Relaxed surfaces of LaSiNi2 (Cmcm)

Miller indices refer to the conventional cell with roughly a = 4.0 Å, b = 17.4 Å, c = 4.0 Å. A slab's termination, or an adsorbate's site, needn't be the most stable one. Unless it was free, the lattice is the bulk crystal's, which may come from another functional.

A (010) slab (2 La, 4 Ni and 2 Si atoms), relaxed in RPBE:
8
Lattice="4.0381 0 0 0 4.0826 0 0 0 22.8489" pbc="T T F"
Ni 1.01 0 7.995
La 3.029 2.041 8.862
Si 1.01 0 10.28
Ni 3.029 0 11.432
Ni 1.01 2.041 11.416
Si 3.029 2.041 12.569
La 1.01 0 13.986
Ni 3.029 2.041 14.854

A (010) slab with CO added as an adsorbate (1 C, 4 La, 8 Ni, 1 O and 4 Si atoms), relaxed in RPBE with the first 10 atoms held:
18
Lattice="4.0381 4.0826 0 -4.0381 4.0826 0 0 0 22.8489" pbc="T T F"
Ni -3.029 4.083 6.745
Ni 1.01 4.083 6.745
La -1.01 2.041 7.612
La -1.01 6.124 7.612
Si -3.029 4.083 9.03
Si 1.01 4.083 9.03
Ni 1.01 2.041 10.166
Ni -1.01 4.083 10.182
Ni 3.029 4.083 10.182
Ni 1.01 6.124 10.166
Si -1.01 2.042 11.296
Si -1.01 6.123 11.373
La -3.03 4.084 12.747
La 1.009 4.083 12.747
Ni -1.012 2.044 13.589
Ni -1.012 6.13 13.733
C -1.02 6.152 15.502
O -1.025 6.166 16.666

A (010) slab with CO added as an adsorbate (1 C, 4 La, 8 Ni, 1 O and 4 Si atoms), relaxed in RPBE with the first 10 atoms held:
18
Lattice="4.0381 4.0826 0 -4.0381 4.0826 0 0 0 22.8489" pbc="T T F"
Ni -3.029 4.083 6.745
Ni 1.01 4.083 6.745
La -1.01 2.041 7.612
La -1.01 6.124 7.612
Si -3.029 4.083 9.03
Si 1.01 4.083 9.03
Ni 1.01 2.041 10.166
Ni -1.01 4.083 10.182
Ni 3.029 4.083 10.182
Ni 1.01 6.124 10.166
Si -1.048 2.04 11.33
Si -0.971 6.123 11.33
La 1.01 3.944 12.674
La -3.029 4.211 12.681
Ni -1.622 2.034 13.697
Ni -0.397 6.117 13.697
C 1.01 6.085 15.024
O 1.01 6.056 16.216
